Relaxed surfaces of Zr3Os2Hg2 (I4/mmm)

Miller indices refer to the conventional cell with roughly a = 3.2 Å, c = 26.1 Å. A slab's termination, or an adsorbate's site, needn't be the most stable one. Unless it was free, the lattice is the bulk crystal's, which may come from another functional.

A (001) slab with H added as an adsorbate (1 H, 8 Hg, 8 Os and 12 Zr atoms), relaxed in r2SCAN with the first 16 atoms held:
29
Lattice="6.4171 0 0 0 6.4171 0 0 0 26.043" pbc="T T F"
Hg 0 0 6.331
Hg 3.209 0 6.331
Hg 0 3.209 6.331
Hg 3.209 3.209 6.331
Zr 1.604 1.604 8.435
Zr 4.813 1.604 8.435
Zr 1.604 4.813 8.435
Zr 4.813 4.813 8.435
Os 0 0 10.091
Os 3.209 0 10.091
Os 0 3.209 10.091
Os 3.209 3.209 10.091
Zr 1.604 1.604 11.772
Zr 4.813 1.604 11.772
Zr 1.604 4.813 11.772
Zr 4.813 4.813 11.772
Os 0 0.001 13.423
Os 3.208 0.001 13.46
Os 3.208 3.209 13.473
Os 6.416 3.209 13.46
Zr 1.574 1.577 15.108
Zr 4.841 1.577 15.11
Zr 1.575 4.842 15.108
Zr 4.842 4.846 15.11
Hg 3.202 0.001 17.247
Hg 3.204 3.211 17.214
Hg 6.413 3.211 17.246
Hg 6.394 6.415 17.567
H 0.009 6.414 19.269

A (001) slab (8 Hg, 8 Os and 12 Zr atoms), relaxed in r2SCAN with the first 16 atoms held:
28
Lattice="6.4171 0 0 0 6.4171 0 0 0 26.043" pbc="T T F"
Hg 0 0 6.331
Hg 3.209 0 6.331
Hg 0 3.209 6.331
Hg 3.209 3.209 6.331
Zr 1.604 1.604 8.435
Zr 4.813 1.604 8.435
Zr 1.604 4.813 8.435
Zr 4.813 4.813 8.435
Os 0 0 10.091
Os 3.209 0 10.091
Os 0 3.209 10.091
Os 3.209 3.209 10.091
Zr 1.604 1.604 11.772
Zr 4.813 1.604 11.772
Zr 1.604 4.813 11.772
Zr 4.813 4.813 11.772
Os 0 0 13.45
Os 3.209 0 13.45
Os 0 3.209 13.45
Os 3.208 3.209 13.45
Zr 1.604 1.604 15.104
Zr 4.813 1.604 15.104
Zr 1.604 4.813 15.104
Zr 4.813 4.813 15.104
Hg -0.001 0 17.213
Hg 3.208 0 17.213
Hg 0 3.208 17.213
Hg 3.208 3.208 17.213
